Relaxed structures from a DFT study of P on N's site in YAl3N4 (Cm)

They can include metastable forms and reference structures, such as a clean host or a free molecule. Learned potentials proposed many of the starting structures, and made any amorphous part.

A periodic cell (Al27N35PY9, charge -2), relaxed in HSE06:
72
Lattice="0 -9.8123 0 9.1326 0 5.0285 -8.6343 -4.9061 5.0669" pbc="T T T"
N -0.104 -8.143 1.304
N -0.045 -4.787 1.365
N 0.025 -1.71 1.403
Al 1.581 -7.916 2.095
Al 1.713 -4.827 2.114
Al 1.689 -1.948 2.252
Al -1.483 -8.172 2.526
Al -1.409 -11.468 2.561
Al -1.425 -4.886 2.577
N 2.863 -3.376 2.714
Al 4.752 -3.301 2.7
N -1.366 -9.789 3.513
N -1.42 -6.566 3.544
N 5.06 -8.203 3.582
N 5.012 -4.943 3.608
N -1.426 -3.27 3.602
N 5.016 -1.632 3.587
N -4.666 -6.522 3.684
N -4.692 -9.841 3.797
N -4.744 -3.205 3.798
N 1.147 -8.118 3.937
N 1.032 -11.443 4.049
N 1.013 -4.975 3.981
Al -5.529 -4.913 4.052
Al -5.632 -8.156 4.201
Al -5.669 -11.389 4.342
Al 0.271 -9.783 4.473
Al 0.216 -6.555 4.535
Al 0.235 -3.304 4.541
Al 6.539 -1.66 4.615
Al 6.587 -8.264 4.678
Y 3.124 -4.858 4.736
Al 6.515 -4.8 4.671
Y 3.229 -8.199 4.795
Y 3.154 -1.688 4.755
Y -8.431 -8.148 4.995
Y -8.525 -11.356 5.088
Y -2.883 -9.83 5.106
Y -2.957 -6.536 5.135
Y -8.384 -4.948 5.149
Y -2.965 -13.101 5.183
N 3.362 -9.847 6.145
N 3.354 -6.537 6.105
N -6.29 -11.33 6.238
N 3.37 -3.277 6.186
N -2.366 -11.46 6.384
N 0.102 -9.777 6.446
N -2.58 -8.192 6.433
N -2.336 -4.918 6.4
N 6.007 -8.198 6.506
N 0.095 -6.575 6.489
P -5.703 -4.914 6.543
N 6.045 -4.877 6.54
N 0.181 -3.291 6.506
N 6.065 -1.637 6.519
Al 5.036 -6.53 6.94
Al 5.016 -9.852 7.014
Al 5.039 -3.228 7.022
Al -0.625 -11.45 7.057
Al -0.831 -8.176 7.14
Al 1.882 -6.567 7.248
Al -0.666 -4.923 7.158
Al 1.881 -9.806 7.267
Al 1.918 -3.26 7.341
Al -3.475 -4.931 7.798
Al -3.074 -11.452 8.032
N 1.945 -8.182 8.152
N 1.892 -11.425 8.289
N 1.937 -4.931 8.266
N -1.362 -11.445 9.003
N -1.269 -8.17 9.035
N -1.213 -4.942 9.075

A periodic cell (Al27N35PY9, charge -4), relaxed in HSE06:
72
Lattice="0 -9.8123 0 9.1326 0 5.0285 -8.6343 -4.9061 5.0669" pbc="T T T"
N 0.083 -8.055 1.424
N 0.01 -4.755 1.393
N 0.042 -1.679 1.418
Al 1.776 -4.828 2.107
Al 1.855 -7.684 2.206
Al 1.697 -1.927 2.275
Al -1.391 -8.149 2.549
Al -1.419 -11.459 2.55
Al -1.394 -4.877 2.579
N 2.873 -3.364 2.71
Al 4.775 -3.323 2.72
Al 4.773 -6.632 2.805
N -1.382 -9.804 3.516
N 5.095 -8.29 3.649
N -4.661 -6.5 3.643
N -1.438 -6.54 3.578
N 5.022 -4.949 3.601
N -1.427 -3.242 3.601
N 5.048 -1.663 3.595
N -4.643 -9.802 3.718
N -4.7 -3.206 3.754
Al -5.516 -4.894 4.015
N 0.965 -4.948 4.02
N 1.047 -11.444 4.076
N 1.056 -8.157 4.053
Al -5.6 -8.148 4.148
Al -5.629 -11.355 4.199
Al 0.238 -9.8 4.513
Al 6.621 -8.2 4.63
Al 0.199 -6.557 4.575
Al 6.544 -4.915 4.59
Al 0.217 -3.286 4.572
Al 6.582 -1.667 4.606
Y 3.099 -4.928 4.692
Y 3.177 -8.178 4.767
Y 3.182 -1.719 4.764
Y -8.411 -8.125 5
Y -8.41 -11.339 5.106
Y -2.908 -9.854 5.116
Y -8.32 -14.679 5.232
Y -2.964 -13.148 5.182
Y -3.003 -6.556 5.152
N -6.232 -11.163 5.987
N 3.361 -9.871 6.13
N 3.369 -6.55 6.131
N 3.358 -3.321 6.175
N -2.577 -8.207 6.43
N -2.33 -4.961 6.421
N -2.61 -11.503 6.469
N 0.002 -9.838 6.48
N 6.089 -8.181 6.498
N 0.098 -6.58 6.533
P -5.662 -4.89 6.536
N 6.085 -4.888 6.506
N 0.089 -3.274 6.532
N 6.075 -1.646 6.491
Al 5.077 -6.531 6.912
Al 5.048 -9.819 6.952
Al 5.052 -3.258 6.972
Al -0.837 -8.194 7.15
Al -0.851 -11.473 7.179
Al 1.842 -9.845 7.226
Al -0.669 -4.937 7.203
Al 1.893 -6.574 7.263
Al 1.872 -3.26 7.304
Al -3.481 -4.957 7.814
N 1.944 -8.219 8.14
N 1.92 -11.445 8.216
N 1.929 -4.921 8.277
N -1.244 -8.199 9.039
N -1.24 -11.461 9.07
N -1.141 -4.947 9.116

A periodic cell (Al27N35PY9, charge -3, net moment 1 μB), relaxed in HSE06:
72
Lattice="0 -9.8123 0 9.1326 0 5.0285 -8.6343 -4.9061 5.0669" pbc="T T T"
N -0.053 -8.106 1.345
N -0.042 -4.779 1.367
N 0.027 -1.702 1.427
Al 1.664 -7.803 2.144
Al 1.725 -4.853 2.11
Al 1.688 -1.944 2.275
Al -1.43 -11.47 2.564
Al -1.45 -8.17 2.551
Al -1.414 -4.884 2.592
N 2.862 -3.384 2.703
Al 4.76 -3.301 2.705
N -1.395 -9.807 3.527
N 5.107 -8.255 3.624
N -1.438 -6.557 3.565
N 5.05 -4.904 3.627
N -1.444 -3.26 3.614
N 5.032 -1.645 3.59
N -4.691 -9.83 3.748
N -4.661 -6.504 3.66
N -4.734 -3.202 3.777
N 1.064 -8.151 3.979
N 0.968 -4.961 3.988
Al -5.524 -4.903 4.033
N 1.035 -11.45 4.07
Al -5.611 -8.143 4.172
Al -5.678 -11.376 4.262
Al 0.243 -9.797 4.494
Al 0.2 -6.56 4.553
Al 0.217 -3.301 4.556
Al 6.563 -1.66 4.612
Al 6.617 -8.273 4.688
Y 3.197 -8.173 4.728
Y 3.111 -4.904 4.678
Al 6.545 -4.803 4.672
Y 3.167 -1.709 4.767
Y -8.405 -8.132 5.004
Y -8.5 -11.353 5.079
Y -2.924 -9.836 5.116
Y -2.981 -6.543 5.145
Y -2.984 -13.11 5.201
Y -8.338 -4.924 5.198
N -6.32 -11.265 6.074
N 3.36 -9.841 6.111
N 3.36 -6.55 6.105
N 3.366 -3.315 6.173
N -2.415 -11.466 6.412
N -2.573 -8.196 6.433
N -2.334 -4.932 6.412
N 0.074 -9.792 6.462
N 6.044 -8.195 6.516
N 0.099 -6.575 6.508
N 6.066 -4.878 6.539
N 0.15 -3.295 6.516
N 6.062 -1.643 6.502
P -5.692 -4.89 6.559
Al 5.049 -6.531 6.921
Al 5.018 -9.835 6.979
Al 5.038 -3.244 7.001
Al -0.667 -11.456 7.091
Al -0.826 -8.181 7.145
Al 1.875 -9.809 7.234
Al -0.665 -4.932 7.181
Al 1.893 -6.572 7.25
Al 1.904 -3.273 7.314
Al -3.481 -4.944 7.805
Al -3.164 -11.467 8.059
N 1.877 -11.433 8.229
N 1.95 -8.195 8.15
N 1.935 -4.931 8.273
N -1.368 -11.449 9.011
N -1.235 -8.165 9.042
N -1.161 -4.955 9.102

A periodic cell (Al27N35PY9, charge -1, net moment 1 μB), relaxed in HSE06:
72
Lattice="0 -9.8123 0 9.1326 0 5.0285 -8.6343 -4.9061 5.0669" pbc="T T T"
N -0.101 -8.155 1.301
N -0.033 -4.793 1.363
N 0.043 -1.721 1.406
Al 1.583 -7.933 2.089
Al 1.678 -4.887 2.158
Al 1.655 -1.908 2.314
Al -1.472 -8.174 2.524
N 2.82 -3.386 2.492
Al -1.421 -4.881 2.568
Al -1.407 -1.663 2.554
Al 4.71 -3.3 2.653
N -1.348 -9.798 3.504
N -1.397 -6.56 3.532
N 5.04 -8.203 3.582
N 4.994 -4.922 3.593
N -1.411 -3.271 3.602
N 4.994 -1.654 3.577
N -4.648 -6.524 3.696
N -4.74 -13.018 3.809
N -4.682 -9.831 3.814
N 1.157 -8.122 3.938
Al -5.555 -8.157 4.024
N 1.038 -4.971 4.004
N 1.058 -11.449 4.089
Al -5.532 -4.909 4.068
Al -5.671 -11.398 4.357
Al 0.278 -9.78 4.481
Al 0.229 -6.558 4.536
Al 0.236 -3.307 4.566
Al 6.526 -1.669 4.604
Al 6.569 -8.263 4.676
Al 6.504 -4.795 4.659
Y 3.226 -8.187 4.808
Y 3.14 -4.851 4.761
Y 3.177 -1.668 4.804
Y -8.425 -8.154 4.997
Y -8.543 -11.369 5.087
Y -2.85 -9.835 5.106
Y -2.913 -6.526 5.129
Y -8.407 -4.955 5.143
Y -2.956 -13.1 5.185
N 3.358 -6.521 6.122
N -6.3 -11.338 6.237
N 3.366 -9.832 6.172
N 3.37 -3.272 6.202
N -2.371 -11.461 6.389
N -2.587 -8.188 6.424
N -2.341 -4.914 6.407
N 0.096 -9.772 6.455
N 6.005 -8.195 6.515
N 0.089 -6.576 6.492
P -5.713 -4.929 6.538
N 6.045 -4.87 6.535
N 0.175 -3.291 6.523
N 6.063 -1.64 6.517
Al 5.054 -6.516 6.935
Al 5.037 -9.855 7.013
Al 5.042 -3.229 7.033
Al -0.637 -11.45 7.069
Al -0.843 -8.174 7.142
Al 1.868 -6.548 7.25
Al -0.676 -4.921 7.167
Al 1.866 -9.812 7.274
Al 1.913 -3.258 7.353
Al -3.489 -4.937 7.797
Al -3.096 -11.448 8.029
N 1.96 -8.175 8.166
N 1.892 -11.418 8.299
N 1.938 -4.931 8.277
N -1.384 -11.439 9.008
N -1.246 -8.169 9.049
N -1.237 -4.946 9.077

A periodic cell (Al27N35PY9, charge +4), relaxed in DD-RSH-CAM:
72
Lattice="0 -9.8123 0 9.1326 0 5.0285 -8.6343 -4.9061 5.0669" pbc="T T T"
Y -0.064 -9.814 0.076
N 0.128 -8.163 1.364
N 0.175 -4.906 1.384
N 0.123 -1.648 1.368
Al 1.848 -4.901 2.15
Al 1.623 -7.823 2.297
Al 1.626 -1.963 2.301
Al -1.348 -8.169 2.527
Al -1.337 -4.906 2.467
Al -1.349 -1.649 2.532
Al 5.335 -9.819 3.035
N 4.764 -4.905 3.41
N -1.228 -9.812 3.472
N -1.262 -6.52 3.506
N -1.271 -3.301 3.513
N 4.864 -8.123 3.567
N 4.865 -1.699 3.579
N -4.623 -6.557 3.842
N -4.631 -3.251 3.844
Al -5.586 -4.906 3.878
N -4.599 -9.81 3.953
N 1.282 -4.903 4.005
N 1.215 -11.492 4.063
N 1.226 -8.13 4.057
Al -5.503 -11.434 4.367
Al -5.5 -8.185 4.364
Al 0.355 -9.81 4.517
Al 0.346 -6.503 4.536
Al 6.367 -4.904 4.451
Al 0.339 -3.307 4.538
Al 6.406 -8.006 4.586
Al 6.408 -1.809 4.593
Y 3.232 -8.185 5.015
Y 3.256 -4.906 5.021
Y 3.224 -1.63 5.015
Y -8.572 -11.411 5.059
Y -2.702 -9.812 5.091
Y -8.566 -8.209 5.062
Y -2.783 -6.462 5.066
Y -2.798 -3.346 5.077
P -5.494 -4.958 6.278
N -3.9 -4.92 6.345
N -2.577 -11.532 6.367
N 3.386 -9.815 6.355
N -2.575 -8.087 6.365
N 3.387 -6.55 6.359
N 3.386 -3.266 6.361
N 0.074 -9.81 6.506
N 6.1 -8.178 6.505
N 0.093 -6.564 6.492
N 6.055 -4.905 6.461
N 0.092 -3.245 6.496
N 6.105 -1.634 6.514
N -5.806 -11.471 6.597
N -5.807 -8.135 6.595
Al 5.127 -6.564 7.046
Al 5.126 -3.247 7.05
Al -0.872 -11.435 7.133
Al 5.093 -9.813 7.108
Al -0.872 -8.185 7.134
Al -0.161 -4.905 7.347
Al 1.88 -12.956 7.39
Al 1.88 -9.813 7.446
Al 1.881 -6.67 7.387
Al -3.988 -11.46 7.553
Al -3.986 -8.162 7.552
N 1.698 -4.908 8.258
N 2.004 -11.425 8.448
N 2.007 -8.2 8.446
N -1.477 -4.907 8.821
N -1.341 -11.403 9.008
N -1.335 -8.22 9.01

A periodic cell (Al27N35PY9, charge +3, net moment 1 μB), relaxed in DD-RSH-CAM:
72
Lattice="0 -9.8123 0 9.1326 0 5.0285 -8.6343 -4.9061 5.0669" pbc="T T T"
Y -0.028 -9.813 0.079
N 0.13 -8.16 1.36
N 0.16 -4.91 1.378
N 0.126 -1.658 1.358
Al 1.851 -4.908 2.134
Al 1.706 -7.905 2.233
Al 1.702 -1.91 2.23
Al -1.337 -8.159 2.519
Al -1.342 -4.907 2.468
Al -1.337 -1.654 2.521
Al 5.327 -9.813 3.003
N 4.77 -4.907 3.419
N -1.224 -9.812 3.458
N -1.279 -6.515 3.51
N -1.281 -3.3 3.511
N 4.867 -8.112 3.568
N 4.866 -1.701 3.569
N -4.636 -6.56 3.841
N -4.637 -3.252 3.841
N -4.594 -9.812 3.951
N 1.232 -8.133 4.02
Al -5.586 -4.908 3.984
N 1.275 -4.908 3.997
N 1.229 -1.682 4.017
Al -5.5 -11.433 4.399
Al -5.499 -8.192 4.399
Al 0.367 -9.814 4.487
Al 0.349 -6.517 4.508
Al 6.369 -4.908 4.452
Al 0.348 -3.3 4.508
Al 6.412 -8.014 4.576
Al 6.411 -1.803 4.578
Y 3.223 -8.189 4.991
Y 3.245 -4.91 5.01
Y 3.22 -1.633 4.99
Y -8.565 -11.425 5.065
Y -2.693 -9.813 5.081
Y -8.564 -8.209 5.065
Y -2.816 -6.468 5.091
Y -2.818 -3.346 5.094
N 3.39 -9.818 6.342
N 3.389 -6.56 6.336
N -3.923 -4.91 6.329
N 3.388 -3.261 6.338
N -2.569 -11.523 6.368
N -2.57 -8.104 6.367
P -5.58 -4.908 6.374
N 0.085 -9.814 6.496
N 6.1 -8.181 6.501
N 0.11 -6.569 6.488
N 6.048 -4.907 6.463
N 0.111 -3.248 6.487
N 6.103 -1.635 6.504
N -5.81 -11.426 6.578
N -5.811 -8.201 6.578
Al -0.861 -11.444 7.126
Al 5.092 -9.814 7.108
Al -0.863 -8.185 7.127
Al 5.116 -6.567 7.051
Al 5.115 -3.247 7.052
Al -0.14 -4.909 7.347
Al 1.903 -12.958 7.395
Al 1.893 -9.813 7.443
Al 1.904 -6.668 7.393
Al -3.995 -11.451 7.539
Al -3.996 -8.174 7.54
N 1.722 -4.908 8.252
N 2.014 -11.422 8.451
N 2.015 -8.204 8.45
N -1.464 -4.91 8.817
N -1.33 -11.404 9.006
N -1.33 -8.223 9.006

A periodic cell (Al27N35PY9, charge +2), relaxed in DD-RSH-CAM:
72
Lattice="0 -9.8123 0 9.1326 0 5.0285 -8.6343 -4.9061 5.0669" pbc="T T T"
Y 0.014 -9.814 0.1
N 0.109 -8.145 1.368
N 0.143 -4.907 1.393
N 0.11 -1.671 1.367
Al 1.853 -4.905 2.124
Al 1.754 -7.936 2.185
Al 1.755 -1.872 2.185
Al -1.34 -8.154 2.527
Al -1.358 -4.908 2.48
Al -1.34 -1.662 2.527
Al 5.315 -9.814 2.964
N 4.766 -4.908 3.436
N -1.225 -9.814 3.462
N -1.294 -6.51 3.522
N -1.294 -3.304 3.52
N 4.876 -8.113 3.572
N 4.878 -1.704 3.572
N -4.662 -6.562 3.846
N -4.658 -3.243 3.846
N -4.595 -9.809 3.95
N 1.221 -8.12 4.002
N 1.269 -4.903 3.994
N 1.221 -1.687 4.002
Al -5.585 -4.903 4.072
Al -5.506 -11.423 4.431
Al -5.508 -8.198 4.431
Al 0.376 -9.81 4.471
Al 0.343 -6.514 4.502
Al 6.365 -4.905 4.463
Al 0.343 -3.294 4.501
Al 6.415 -8.024 4.586
Al 6.417 -1.786 4.587
Y 3.215 -8.199 4.972
Y 3.233 -4.909 5.015
Y 3.215 -1.617 4.972
Y -8.567 -11.412 5.073
Y -2.693 -9.814 5.083
Y -8.567 -8.215 5.072
Y -2.846 -6.474 5.105
Y -2.842 -3.34 5.108
N 3.381 -9.815 6.342
N 3.381 -6.571 6.327
N -3.904 -4.906 6.297
N 3.383 -3.247 6.327
N -2.571 -11.507 6.383
N -2.571 -8.12 6.382
N 0.089 -9.812 6.498
N 6.09 -8.176 6.514
N 0.112 -6.57 6.5
P -5.634 -4.904 6.467
N 6.032 -4.906 6.471
N 0.112 -3.241 6.5
N 6.094 -1.634 6.516
N -5.808 -11.386 6.568
N -5.808 -8.236 6.567
Al -0.86 -11.436 7.136
Al 5.085 -9.812 7.108
Al -0.86 -8.186 7.135
Al 5.097 -6.568 7.062
Al 5.1 -3.243 7.062
Al 1.916 -12.963 7.407
Al 1.891 -9.815 7.449
Al 1.915 -6.666 7.408
Al -0.144 -4.906 7.351
Al -4.006 -11.447 7.545
Al -4.005 -8.182 7.544
N 1.729 -4.908 8.252
N 2.016 -11.422 8.458
N 2.016 -8.208 8.458
N -1.456 -4.905 8.831
N -1.335 -11.403 9.016
N -1.335 -8.219 9.015

A periodic cell (Al27N35PY9), relaxed in DD-RSH-CAM:
72
Lattice="0 -9.8123 0 9.1326 0 5.0285 -8.6343 -4.9061 5.0669" pbc="T T T"
N 0.041 -8.121 1.362
N 0.112 -4.916 1.396
N 0.04 -1.711 1.361
Al 1.818 -4.914 2.135
Al 1.68 -7.962 2.188
Al 1.68 -1.866 2.189
Al -1.388 -8.171 2.508
Al -1.364 -4.916 2.512
Al -1.387 -1.663 2.508
N -1.238 -9.823 3.467
N 4.851 -8.155 3.531
N -1.287 -6.544 3.527
N 4.723 -4.916 3.47
N -1.285 -3.289 3.528
N 4.853 -1.678 3.532
N -4.644 -6.573 3.871
N -4.642 -3.249 3.871
N -4.643 -9.818 3.967
N 1.21 -8.135 4.022
N 1.238 -4.914 4.011
N 1.208 -1.692 4.023
N 7.285 -0.008 4.019
Al -5.517 -4.913 4.146
Al -5.536 -11.451 4.449
Al -5.535 -8.187 4.449
Al 0.359 -9.82 4.49
Al 6.33 -4.914 4.485
Al 6.415 -8.155 4.563
Al 0.33 -6.532 4.554
Al 0.33 -3.296 4.553
Al 6.416 -1.674 4.564
Y 3.212 -8.205 4.978
Y 3.193 -4.915 5.047
Y 3.212 -1.628 4.977
Y -2.803 -13.133 5.119
Y -8.617 -11.419 5.066
Y -2.727 -9.821 5.073
Y -8.618 -8.226 5.065
Y -2.803 -6.511 5.119
Y -8.487 -4.917 5.146
N 3.357 -6.59 6.333
N 3.357 -3.243 6.334
N -2.578 -11.464 6.406
N 3.346 -9.823 6.351
N -2.579 -8.18 6.407
N -2.367 -4.916 6.445
N 0.083 -9.82 6.524
N 6.029 -8.193 6.533
P -5.732 -4.914 6.527
N 6.015 -4.915 6.502
N 6.029 -1.635 6.533
N -5.846 -11.401 6.592
N -5.846 -8.238 6.592
N 0.124 -6.579 6.551
N 0.125 -3.25 6.551
Al 5.043 -9.82 7.124
Al 5.066 -6.583 7.081
Al 5.066 -3.245 7.081
Al -0.871 -11.456 7.156
Al -0.871 -8.186 7.156
Al -0.715 -4.915 7.202
Al 1.873 -6.596 7.445
Al 1.873 -3.237 7.445
Al 1.875 -9.822 7.473
Al -4.011 -11.455 7.566
Al -4.012 -8.19 7.566
Al -3.605 -4.917 7.76
N 1.944 -4.916 8.345
N 1.998 -11.448 8.475
N 1.998 -8.197 8.475
N -1.391 -11.428 9.035
N -1.391 -8.213 9.035

A periodic cell (Al27N35PY9, charge -1, net moment 1 μB), relaxed in DD-RSH-CAM:
72
Lattice="0 -9.8123 0 9.1326 0 5.0285 -8.6343 -4.9061 5.0669" pbc="T T T"
N -0.102 -8.154 1.298
N -0.028 -4.793 1.362
N 0.048 -1.722 1.407
Al 1.576 -7.929 2.091
Al 1.677 -4.888 2.167
Al 1.653 -1.909 2.324
Al -1.469 -8.173 2.521
N 2.818 -3.387 2.501
Al -1.416 -4.879 2.564
Al -1.402 -1.661 2.551
Al 4.712 -3.301 2.656
N -1.346 -9.796 3.504
N -1.394 -6.559 3.531
N 5.042 -8.202 3.585
N 4.994 -4.923 3.594
N -1.405 -3.269 3.6
N 4.993 -1.653 3.578
N -4.646 -6.524 3.692
N -4.682 -9.833 3.81
N -4.738 -3.206 3.809
N 1.154 -8.122 3.94
Al -5.553 -8.158 4.013
N 1.038 -4.972 4.01
N 1.057 -11.449 4.095
Al -5.529 -4.909 4.061
Al -5.672 -11.398 4.354
Al 0.276 -9.781 4.48
Al 0.229 -6.558 4.535
Al 0.236 -3.308 4.566
Al 6.522 -1.67 4.6
Al 6.568 -8.263 4.673
Al 6.502 -4.796 4.655
Y 3.225 -8.187 4.807
Y 3.139 -4.851 4.762
Y 3.176 -1.669 4.805
Y -8.422 -8.153 4.998
Y -8.541 -11.369 5.088
Y -2.853 -9.835 5.106
Y -2.914 -6.527 5.129
Y -8.408 -4.956 5.143
Y -2.952 -13.1 5.183
N 3.357 -6.523 6.121
N -6.308 -11.337 6.238
N 3.364 -9.832 6.17
N 3.369 -3.272 6.202
N -2.372 -11.461 6.389
N -2.589 -8.188 6.425
N -2.342 -4.915 6.406
N 0.093 -9.772 6.459
N 6.005 -8.195 6.515
N 0.087 -6.576 6.495
P -5.718 -4.926 6.54
N 6.045 -4.87 6.534
N 0.173 -3.292 6.526
N 6.062 -1.641 6.517
Al 5.052 -6.516 6.933
Al 5.034 -9.857 7.01
Al 5.039 -3.229 7.033
Al -0.641 -11.451 7.069
Al -0.848 -8.173 7.142
Al 1.87 -6.547 7.249
Al -0.681 -4.921 7.166
Al 1.867 -9.812 7.273
Al 1.914 -3.256 7.352
Al -3.483 -4.935 7.799
Al -3.087 -11.448 8.032
N 1.962 -8.174 8.164
N 1.895 -11.417 8.299
N 1.942 -4.929 8.275
N -1.381 -11.44 9.01
N -1.246 -8.169 9.051
N -1.239 -4.948 9.077

A periodic cell (Al27N35PY9, charge -2), relaxed in DD-RSH-CAM:
72
Lattice="0 -9.8123 0 9.1326 0 5.0285 -8.6343 -4.9061 5.0669" pbc="T T T"
N -0.106 -8.144 1.303
N -0.048 -4.785 1.365
N 0.025 -1.711 1.406
Al 1.574 -7.919 2.097
Al 1.704 -4.831 2.122
Al 1.682 -1.945 2.263
Al -1.482 -8.169 2.524
Al -1.409 -11.467 2.558
Al -1.425 -4.879 2.575
N 2.859 -3.375 2.709
Al 4.749 -3.301 2.699
N -1.368 -9.786 3.513
N -1.423 -6.561 3.545
N 5.064 -8.2 3.59
N 5.012 -4.943 3.607
N -1.422 -3.265 3.606
N 5.015 -1.631 3.587
N -4.661 -6.518 3.68
N -4.685 -9.849 3.793
N -4.736 -3.209 3.803
N 1.146 -8.119 3.94
N 1.017 -4.978 3.989
Al -5.528 -4.913 4.049
N 1.034 -11.444 4.055
Al -5.623 -8.16 4.175
Al -5.668 -11.392 4.341
Al 0.266 -9.785 4.469
Al 0.215 -6.556 4.53
Al 0.238 -3.306 4.541
Al 6.536 -1.665 4.61
Al 6.586 -8.266 4.679
Y 3.126 -4.846 4.738
Al 6.513 -4.8 4.666
Y 3.228 -8.199 4.791
Y 3.156 -1.699 4.758
Y -8.427 -8.146 4.998
Y -8.525 -11.355 5.093
Y -2.886 -9.825 5.108
Y -2.962 -6.537 5.138
Y -2.963 -13.104 5.186
Y -8.385 -4.95 5.151
N 3.36 -9.847 6.137
N 3.354 -6.537 6.096
N -6.3 -11.332 6.241
N 3.369 -3.276 6.188
N -2.367 -11.461 6.382
N 0.1 -9.779 6.447
N -2.582 -8.191 6.433
N -2.332 -4.918 6.398
N 6.007 -8.198 6.507
N 0.095 -6.574 6.488
N 6.045 -4.877 6.535
N 0.179 -3.292 6.508
N 6.063 -1.64 6.516
P -5.707 -4.912 6.552
Al 5.031 -6.529 6.937
Al 5.011 -9.855 7.011
Al 5.034 -3.228 7.025
Al -0.63 -11.451 7.055
Al -0.836 -8.175 7.141
Al 1.885 -6.564 7.243
Al -0.668 -4.926 7.158
Al 1.883 -9.804 7.263
Al 1.918 -3.257 7.341
Al -3.455 -4.927 7.806
Al -3.055 -11.452 8.038
N 1.948 -8.179 8.147
N 1.896 -11.422 8.29
N 1.941 -4.929 8.266
N -1.359 -11.447 9.009
N -1.264 -8.171 9.038
N -1.216 -4.946 9.078

A periodic cell (Al27N35PY9, charge -3, net moment 1 μB), relaxed in DD-RSH-CAM:
72
Lattice="0 -9.8123 0 9.1326 0 5.0285 -8.6343 -4.9061 5.0669" pbc="T T T"
N -0.06 -8.11 1.34
N -0.039 -4.781 1.369
N 0.031 -1.706 1.428
Al 1.649 -7.808 2.141
Al 1.724 -4.86 2.118
Al 1.681 -1.95 2.29
Al -1.45 -8.17 2.547
Al -1.426 -11.47 2.561
Al -1.411 -4.883 2.586
N 2.859 -3.386 2.71
Al 4.757 -3.3 2.705
N -1.389 -9.807 3.525
N 5.11 -8.251 3.624
N -1.431 -6.558 3.562
N 5.051 -4.903 3.625
N -1.436 -3.261 3.611
N 5.031 -1.643 3.59
N -4.689 -9.837 3.747
N -4.658 -6.502 3.656
N -4.732 -3.205 3.779
N 1.065 -8.149 3.979
N 0.97 -4.961 3.994
Al -5.525 -4.903 4.024
N 1.035 -11.45 4.077
Al -5.605 -8.146 4.154
Al -5.683 -11.379 4.263
Al 0.245 -9.796 4.492
Al 0.203 -6.558 4.551
Al 0.218 -3.301 4.558
Al 6.558 -1.662 4.609
Al 6.612 -8.273 4.688
Y 3.2 -8.169 4.729
Y 3.114 -4.903 4.681
Al 6.54 -4.8 4.669
Y 3.169 -1.704 4.771
Y -8.399 -8.136 5.008
Y -8.501 -11.354 5.08
Y -2.92 -9.833 5.116
Y -2.977 -6.543 5.144
Y -2.975 -13.109 5.198
Y -8.34 -4.928 5.197
N -6.337 -11.272 6.074
N 3.359 -9.837 6.114
N 3.358 -6.549 6.109
N 3.364 -3.31 6.177
N -2.415 -11.465 6.413
N -2.574 -8.195 6.435
N -2.337 -4.931 6.414
N 0.074 -9.791 6.462
N 6.042 -8.195 6.516
N 0.097 -6.574 6.508
N 6.065 -4.876 6.537
N 0.148 -3.294 6.518
N 6.064 -1.645 6.501
P -5.695 -4.894 6.565
Al 5.048 -6.529 6.921
Al 5.016 -9.839 6.979
Al 5.035 -3.242 7.003
Al -0.67 -11.454 7.087
Al -0.829 -8.18 7.146
Al 1.875 -9.808 7.235
Al 1.89 -6.571 7.25
Al -0.67 -4.932 7.176
Al 1.901 -3.27 7.314
Al -3.471 -4.942 7.811
Al -3.155 -11.464 8.061
N 1.954 -8.194 8.148
N 1.88 -11.432 8.229
N 1.938 -4.929 8.27
N -1.371 -11.447 9.01
N -1.233 -8.164 9.044
N -1.168 -4.955 9.1

A periodic cell (Al27N35PY9, charge +1, net moment 1 μB), relaxed in DD-RSH-CAM:
72
Lattice="0 -9.8123 0 9.1326 0 5.0285 -8.6343 -4.9061 5.0669" pbc="T T T"
Y -0.002 -0.015 0
N 0.068 -8.166 1.339
N 0.064 -1.673 1.339
N 0.123 -4.918 1.394
Al 1.827 -4.914 2.135
Al 1.677 -7.92 2.207
Al 1.676 -1.907 2.205
Al -1.367 -8.18 2.511
Al -1.363 -4.918 2.499
Al -1.369 -1.658 2.512
N -1.234 -9.824 3.466
N 4.843 -8.149 3.527
N -1.273 -6.55 3.506
N 4.729 -4.918 3.466
N -1.274 -3.288 3.509
N 4.845 -1.687 3.526
N 7.13 -9.821 3.95
N -4.655 -6.566 3.882
N -4.656 -3.257 3.879
N -4.636 -9.819 3.966
N 1.207 -8.132 4.022
N 1.243 -4.913 4.007
N 1.204 -1.695 4.022
Al -5.537 -4.913 4.129
Al -5.534 -11.447 4.442
Al -5.534 -8.192 4.444
Al 0.36 -9.82 4.492
Al 0.334 -6.528 4.544
Al 6.331 -4.915 4.488
Al 0.333 -3.3 4.545
Al 6.384 -8.076 4.606
Al 6.386 -1.755 4.607
Y 3.205 -8.204 4.982
Y 3.199 -4.917 5.043
Y 3.205 -1.629 4.98
Y -2.801 -13.12 5.096
Y -8.598 -11.425 5.069
Y -2.721 -9.823 5.078
Y -8.598 -8.222 5.067
Y -2.796 -6.528 5.095
N 3.353 -9.824 6.347
N 3.357 -6.583 6.343
N 3.356 -3.25 6.341
N -2.577 -11.47 6.408
N -2.577 -8.177 6.408
N -2.391 -4.918 6.405
N 0.083 -9.821 6.521
N 6.038 -8.185 6.539
N 0.123 -6.579 6.542
P -5.82 -4.913 6.522
N 6.014 -4.915 6.502
N 0.123 -3.252 6.543
N 6.038 -1.645 6.54
N -5.844 -11.399 6.59
N -5.845 -8.241 6.589
Al 5.045 -9.821 7.128
Al 5.064 -6.573 7.088
Al -0.696 -4.916 7.114
Al 5.063 -3.257 7.087
Al -0.871 -11.452 7.153
Al -0.871 -8.191 7.153
Al 1.872 -6.603 7.447
Al 1.872 -3.234 7.447
Al 1.875 -9.825 7.466
Al -4.017 -11.452 7.556
Al -4.017 -8.196 7.556
Al -3.255 -4.918 7.97
N 1.903 -4.918 8.367
N 1.997 -11.444 8.47
N 1.999 -8.204 8.469
N -1.378 -11.422 9.042
N -1.378 -8.221 9.041
